Relaxed structures: I4/mcm TlInSe2(100) on F-43m AlAs(111)A

2 cells of TlInSe2(100) on 8 of AlAs(111)A, with [010] along [10-1]; the film is strained by +1.1% and −0.7% in the plane and +0.1% along its normal. The learned potential PET-MAD placed the film on the substrate, for up to three pairs of terminations. DFT then relaxed up to 6 Å on each side of the interface, with the rest of the substrate held and the rest of the film rigid, and the same atoms of each slab alone.

The interface (56 Al, 56 As, 24 In, 48 Se and 24 Tl atoms), relaxed in r2SCAN+rVV10:
208
Lattice="8.0146 0 0 0 13.8817 0 0 0 60.48" pbc="T T F"
As 4.052 2.343 7.069
As 7.966 2.342 7.07
As 6.01 5.733 7.069
As 0.044 9.283 7.069
As 3.959 9.283 7.07
As 2.003 12.674 7.069
Al 0.438 0.255 8.147
Al 3.571 0.254 8.147
Al 2.001 2.975 8.144
Al 6.008 3.475 8.118
Al 4.446 7.196 8.147
Al 7.578 7.195 8.147
Al 6.008 9.915 8.144
Al 2.001 10.416 8.118
As 2.002 3.497 10.549
As 6.009 10.438 10.549
As 6.01 3.473 10.58
As 0.017 6.933 10.553
As 3.989 6.933 10.553
As 2.002 10.414 10.58
As 4.024 13.874 10.553
As 7.996 13.874 10.553
Al 2.002 1.162 11.374
Al 6.01 1.178 11.368
Al 4.021 4.622 11.368
Al 7.997 4.621 11.369
Al 2.002 8.119 11.368
Al 6.01 8.103 11.374
Al 0.013 11.563 11.368
Al 3.989 11.562 11.369
As 2.004 1.157 13.831
As 6.011 1.157 13.831
As 0 4.627 13.831
As 4.007 4.627 13.831
As 2.004 8.098 13.831
As 6.011 8.098 13.831
As 0 11.568 13.831
As 4.007 11.568 13.831
Al 0 2.314 14.649
Al 4.007 2.314 14.649
Al 2.004 5.784 14.649
Al 6.011 5.784 14.649
Al 0 9.255 14.649
Al 4.007 9.255 14.649
Al 2.004 12.725 14.649
Al 6.011 12.725 14.649
As 0 2.314 17.103
As 4.007 2.314 17.103
As 2.004 5.784 17.103
As 6.011 5.784 17.103
As 0 9.255 17.103
As 4.007 9.255 17.103
As 2.004 12.725 17.103
As 6.011 12.725 17.103
Al 0 0 17.921
Al 4.007 0 17.921
Al 2.004 3.47 17.921
Al 6.011 3.47 17.921
Al 0 6.941 17.921
Al 4.007 6.941 17.921
Al 2.004 10.411 17.921
Al 6.011 10.411 17.921
As 0 0 20.375
As 4.007 0 20.375
As 2.004 3.47 20.375
As 6.011 3.47 20.375
As 0 6.941 20.375
As 4.007 6.941 20.375
As 2.004 10.411 20.375
As 6.011 10.411 20.375
Al 2.004 1.157 21.193
Al 6.011 1.157 21.193
Al 0 4.627 21.193
Al 4.007 4.627 21.193
Al 2.004 8.098 21.193
Al 6.011 8.098 21.193
Al 0 11.568 21.193
Al 4.007 11.568 21.193
As 2.004 1.157 23.647
As 6.011 1.157 23.647
As 0 4.627 23.647
As 4.007 4.627 23.647
As 2.004 8.098 23.647
As 6.011 8.098 23.647
As 0 11.568 23.647
As 4.007 11.568 23.647
Al 6.023 5.793 24.294
Al 1.992 12.709 24.403
Al 4.001 2.305 24.488
Al 8.012 2.309 24.525
Al 2.002 5.789 24.515
Al 4.011 9.225 24.523
Al 0.015 9.257 24.455
Al 6.014 12.739 24.553
As 6.192 5.75 26.639
As 1.959 12.607 26.801
As 3.975 2.281 26.938
As 7.987 2.324 27.011
As 2.043 5.792 27.025
As 0.076 9.267 26.952
As 4.082 8.976 27.053
As 6.12 12.831 27.095
Al 5.988 10.447 27.242
Al 5.946 3.563 27.711
Al 7.996 6.948 27.698
Al 2.155 10.366 27.7
Al 3.888 13.8 27.701
Al 1.974 3.467 27.818
Al 4.263 6.38 27.916
Al 0.418 0.189 28.143
As 5.119 4.757 29.644
As 2.544 0.448 29.688
Se 7.287 7.379 30.037
Se 2.554 10.438 30.104
Se 6.978 0.376 30.208
Se 1.72 3.778 30.308
In 1.121 12.68 31.236
Tl 4.364 2.344 31.405
In 0.784 9.057 31.394
In 0.341 5.57 31.627
In 0.361 2.017 31.731
Tl 4.662 12.843 31.831
Tl 4.893 9.124 31.973
Tl 4.442 5.812 32.172
Se 7.523 10.98 32.551
Se 7.125 3.872 33.14
Se 1.731 7.307 33.054
Se 1.772 0.453 33.288
Se 3.261 10.775 34.292
Se 5.978 0.404 34.394
Se 3.174 3.866 34.386
Se 6.096 7.389 34.51
In 4.574 5.61 35.746
In 4.574 12.551 35.746
Tl 0.57 2.146 35.757
In 4.577 2.14 35.784
Tl 0.566 5.617 35.774
Tl 0.57 9.087 35.757
In 4.577 9.081 35.784
Tl 0.566 12.558 35.774
Se 3.198 0.389 37.167
Se 5.956 3.893 37.168
Se 3.198 7.33 37.167
Se 5.956 10.834 37.168
Se 7.204 0.387 38.399
Se 1.947 3.892 38.398
Se 7.204 7.328 38.399
Se 1.947 10.833 38.398
In 0.567 2.139 39.783
Tl 4.573 2.147 39.812
In 0.57 5.611 39.821
Tl 4.577 5.617 39.794
In 0.567 9.08 39.783
Tl 4.573 9.087 39.812
In 0.57 12.551 39.821
Tl 4.577 12.557 39.794
Se 1.949 0.423 41.205
Se 7.205 3.859 41.205
Se 1.949 7.364 41.205
Se 7.205 10.8 41.205
Se 5.955 0.421 42.436
Se 3.197 3.857 42.437
Se 5.955 7.362 42.436
Se 3.197 10.798 42.437
Tl 0.57 2.146 43.832
Tl 0.566 5.617 43.849
In 4.574 5.61 43.821
Tl 0.57 9.087 43.832
Tl 0.566 12.558 43.849
In 4.574 12.551 43.821
In 4.577 2.14 43.859
In 4.577 9.081 43.859
Se 3.198 0.389 45.243
Se 5.956 3.893 45.243
Se 3.198 7.33 45.243
Se 5.956 10.834 45.243
Se 7.204 0.387 46.474
Se 1.947 3.892 46.474
Se 7.204 7.328 46.474
Se 1.947 10.833 46.474
In 0.567 2.139 47.859
Tl 4.573 2.147 47.887
In 0.57 5.611 47.897
Tl 4.577 5.617 47.87
In 0.567 9.08 47.859
Tl 4.573 9.087 47.887
In 0.57 12.551 47.897
Tl 4.577 12.557 47.87
Se 1.958 0.417 49.265
Se 7.195 3.864 49.266
Se 1.958 7.358 49.265
Se 7.195 10.805 49.266
Se 5.976 0.41 50.541
Se 3.17 3.876 50.54
Se 5.976 7.351 50.541
Se 3.17 10.816 50.54
Tl 0.555 2.165 51.784
Tl 0.574 5.636 51.793
Tl 0.555 9.106 51.784
Tl 0.574 12.577 51.793
In 4.567 2.141 51.979
In 4.574 5.612 51.971
In 4.567 9.082 51.979
In 4.574 12.553 51.971
Se 3.147 0.401 53.269
Se 5.999 3.877 53.27
Se 3.147 7.342 53.269
Se 5.999 10.818 53.27

The strained slab of I4/mcm TlInSe2(100) alone (24 In, 48 Se and 24 Tl atoms), relaxed in r2SCAN+rVV10:
96
Lattice="8.0146 0 0 0 13.8817 0 0 0 36" pbc="T T F"
Se 2.129 3.335 6.583
Se 7.319 6.8 6.591
Se 2.123 10.279 6.591
Se 7.316 13.748 6.589
In 0.696 1.616 7.897
In 0.743 5.082 7.902
In 0.688 8.556 7.903
In 0.731 12.025 7.906
Tl 4.645 1.689 8.031
Tl 4.794 5.16 8.022
Tl 4.636 8.628 8.027
Tl 4.783 12.1 8.02
Se 7.304 3.364 9.323
Se 2.135 6.834 9.329
Se 7.299 10.303 9.33
Se 2.135 13.772 9.326
Se 3.339 3.337 10.544
Se 6.095 6.828 10.537
Se 3.339 10.277 10.54
Se 6.095 13.767 10.537
Tl 0.713 1.619 11.938
In 4.717 5.083 11.928
Tl 0.713 8.56 11.938
In 4.717 12.024 11.928
In 4.72 1.613 11.965
Tl 0.709 5.09 11.956
In 4.72 8.554 11.965
Tl 0.709 12.031 11.956
Se 6.099 3.366 13.349
Se 3.34 6.803 13.349
Se 6.099 10.307 13.349
Se 3.34 13.744 13.349
Se 2.09 3.365 14.58
Se 7.346 6.801 14.581
Se 2.09 10.306 14.58
Se 7.346 13.742 14.581
In 0.71 1.612 15.965
Tl 4.716 1.619 15.993
In 0.713 5.083 16.003
Tl 4.72 5.09 15.976
In 0.71 8.553 15.965
Tl 4.716 8.56 15.993
In 0.713 12.024 16.003
Tl 4.72 12.03 15.976
Se 7.348 3.332 17.387
Se 2.091 6.837 17.387
Se 7.348 10.273 17.387
Se 2.091 13.778 17.387
Se 3.339 3.33 18.619
Se 6.097 6.835 18.618
Se 3.339 10.271 18.619
Se 6.097 13.776 18.618
Tl 0.713 1.619 20.014
In 4.72 1.613 20.041
Tl 0.709 5.09 20.031
In 4.717 5.083 20.003
Tl 0.713 8.56 20.014
In 4.72 8.554 20.041
Tl 0.709 12.031 20.031
In 4.717 12.024 20.003
Se 6.099 3.366 21.425
Se 3.34 6.803 21.425
Se 6.099 10.307 21.425
Se 3.34 13.744 21.425
Se 2.09 3.365 22.655
Se 7.346 6.801 22.656
Se 2.09 10.306 22.655
Se 7.346 13.742 22.656
In 0.71 1.612 24.041
In 0.71 8.553 24.041
Tl 4.716 1.619 24.069
In 0.713 5.083 24.079
Tl 4.72 5.09 24.052
Tl 4.716 8.56 24.069
In 0.713 12.024 24.079
Tl 4.72 12.03 24.052
Se 7.338 3.337 25.448
Se 2.1 6.831 25.447
Se 7.338 10.278 25.448
Se 2.1 13.772 25.447
Se 3.312 3.349 26.722
Se 6.118 6.824 26.723
Se 3.312 10.29 26.722
Se 6.118 13.765 26.723
Tl 0.697 1.638 27.966
Tl 0.716 5.109 27.975
Tl 0.697 8.579 27.966
Tl 0.716 12.05 27.975
In 4.71 1.614 28.161
In 4.717 5.085 28.153
In 4.71 8.555 28.161
In 4.717 12.026 28.153
Se 6.141 3.35 29.451
Se 3.29 6.815 29.451
Se 6.141 10.291 29.451
Se 3.29 13.756 29.451

The interface (56 Al, 56 As, 24 In, 48 Se and 24 Tl atoms), relaxed in r2SCAN+rVV10:
208
Lattice="8.0146 0 0 0 13.8817 0 0 0 60.48" pbc="T T F"
Al 8.012 4.636 7.054
Al 4.004 11.577 7.054
As 4.006 2.316 7.818
As 8.013 9.257 7.818
As 0 2.434 8.051
As 1.904 5.732 8.053
As 6.104 5.73 8.054
As 4.007 9.375 8.051
As 2.097 12.671 8.054
As 5.911 12.672 8.053
Al 8.009 0.007 8.555
Al 4.002 6.948 8.555
Al 4.006 0.179 8.941
Al 2.153 3.388 8.937
Al 5.858 3.384 8.937
Al 8.013 7.12 8.941
Al 1.85 10.325 8.937
Al 6.16 10.328 8.937
As 0 0 11.133
As 4.008 6.941 11.133
As 4.008 0.005 11.365
As 2.009 3.467 11.363
As 6.006 3.466 11.363
As 0 6.946 11.365
As 1.999 10.407 11.363
As 6.016 10.408 11.363
Al 2.004 1.157 12.112
Al 6.011 1.157 12.112
Al 0 4.627 12.112
Al 4.007 4.627 12.112
Al 2.004 8.098 12.112
Al 6.011 8.098 12.112
Al 0 11.568 12.112
Al 4.007 11.568 12.112
As 2.004 1.157 14.566
As 6.011 1.157 14.566
As 0 4.627 14.566
As 4.007 4.627 14.566
As 2.004 8.098 14.566
As 6.011 8.098 14.566
As 0 11.568 14.566
As 4.007 11.568 14.566
Al 0 2.314 15.384
Al 4.007 2.314 15.384
Al 2.004 5.784 15.384
Al 6.011 5.784 15.384
Al 0 9.255 15.384
Al 4.007 9.255 15.384
Al 2.004 12.725 15.384
Al 6.011 12.725 15.384
As 0 2.314 17.838
As 4.007 2.314 17.838
As 2.004 5.784 17.838
As 6.011 5.784 17.838
As 0 9.255 17.838
As 4.007 9.255 17.838
As 2.004 12.725 17.838
As 6.011 12.725 17.838
Al 0 0 18.656
Al 4.007 0 18.656
Al 2.004 3.47 18.656
Al 6.011 3.47 18.656
Al 0 6.941 18.656
Al 4.007 6.941 18.656
Al 2.004 10.411 18.656
Al 6.011 10.411 18.656
As 0 0 21.11
As 4.007 0 21.11
As 2.004 3.47 21.11
As 6.011 3.47 21.11
As 0 6.941 21.11
As 4.007 6.941 21.11
As 2.004 10.411 21.11
As 6.011 10.411 21.11
Al 2.004 1.157 21.928
Al 6.011 1.157 21.928
Al 0 4.627 21.928
Al 4.007 4.627 21.928
Al 2.004 8.098 21.928
Al 6.011 8.098 21.928
Al 0 11.568 21.928
Al 4.007 11.568 21.928
As 1.996 1.151 24.376
As 6.029 1.156 24.381
As 3.986 4.643 24.382
As 8.003 4.64 24.396
As 2.016 8.087 24.382
As 6.008 8.085 24.388
As 0.006 11.573 24.38
As 4.006 11.556 24.39
Al 4.008 2.317 25.142
Al 0.012 2.325 25.25
Al 0.01 9.25 25.163
Al 6.018 12.723 25.226
Al 1.992 5.792 25.29
Al 5.983 5.778 25.268
Al 4.01 9.232 25.259
Al 2.003 12.729 25.25
As 0.028 2.082 27.71
As 4.029 2.303 27.654
Al 6.174 3.545 27.733
As 2.211 5.945 27.731
As 4 8.995 27.734
As 8.01 9.269 27.652
Al 5.865 10.475 27.737
As 6.228 12.839 27.723
As 1.768 12.879 27.706
Al 3.995 13.713 27.722
As 5.747 5.889 27.754
Al 7.991 6.798 28.042
Al 2.128 10.512 28.048
Al 1.894 3.581 28.057
Se 7.584 0.135 30.541
Se 2.38 3.551 30.597
Se 7.589 7.063 30.59
Se 2.421 10.576 30.604
Tl 4.966 5.336 31.606
Tl 5.056 1.852 31.846
Tl 4.987 8.818 31.78
Tl 5.112 12.307 31.804
In 0.944 1.799 31.933
In 0.978 5.305 31.905
In 1.035 8.79 31.89
In 0.929 12.305 31.898
Se 2.47 7.029 33.212
Se 7.572 10.484 33.246
Se 2.465 0.093 33.254
Se 7.547 3.597 33.264
Se 6.386 0.105 34.42
Se 3.639 3.556 34.411
Se 6.366 7.048 34.403
Se 3.64 10.493 34.41
Tl 1 1.837 35.823
In 5.008 1.831 35.85
Tl 0.997 5.308 35.84
In 5.005 5.301 35.812
Tl 1 8.778 35.823
In 5.008 8.772 35.85
Tl 0.997 12.249 35.84
In 5.005 12.242 35.812
Se 3.628 0.08 37.233
Se 6.387 3.585 37.233
Se 3.628 7.021 37.233
Se 6.387 10.525 37.233
Se 7.634 0.078 38.465
Se 2.378 3.583 38.464
Se 7.634 7.019 38.465
Se 2.378 10.524 38.464
In 0.997 1.831 39.849
In 0.997 8.771 39.849
Tl 5.004 1.838 39.878
In 1 5.302 39.887
Tl 5.008 5.308 39.86
Tl 5.004 8.779 39.878
In 1 12.243 39.887
Tl 5.008 12.249 39.86
Se 2.379 0.114 41.271
Se 7.635 3.55 41.271
Se 2.379 7.055 41.271
Se 7.635 10.491 41.271
Se 6.385 0.113 42.502
Se 3.627 3.548 42.503
Se 6.385 7.054 42.502
Se 3.627 10.489 42.503
Tl 1 1.837 43.898
In 5.008 1.831 43.925
Tl 0.997 5.308 43.915
In 5.005 5.301 43.887
Tl 1 8.778 43.898
In 5.008 8.772 43.925
Tl 0.997 12.249 43.915
In 5.005 12.242 43.887
Se 3.628 0.08 45.309
Se 6.387 3.585 45.309
Se 3.628 7.021 45.309
Se 6.387 10.525 45.309
Se 7.634 0.078 46.54
Se 2.378 3.583 46.54
Se 7.634 7.019 46.54
Se 2.378 10.524 46.54
In 0.997 1.831 47.925
Tl 5.008 5.308 47.936
In 0.997 8.771 47.925
Tl 5.008 12.249 47.936
Tl 5.004 1.838 47.953
In 1 5.302 47.963
Tl 5.004 8.779 47.953
In 1 12.243 47.963
Se 2.388 0.108 49.331
Se 7.626 3.555 49.332
Se 2.388 7.049 49.331
Se 7.626 10.496 49.332
Se 6.406 0.101 50.607
Se 3.6 3.567 50.606
Se 6.406 7.042 50.607
Se 3.6 10.508 50.606
Tl 0.985 1.857 51.85
Tl 0.985 8.797 51.85
Tl 1.004 5.328 51.859
Tl 1.004 12.269 51.859
In 4.997 1.832 52.045
In 5.005 5.303 52.037
In 4.997 8.773 52.045
In 5.005 12.244 52.037
Se 3.578 0.093 53.335
Se 6.429 3.568 53.336
Se 3.578 7.034 53.335
Se 6.429 10.509 53.336
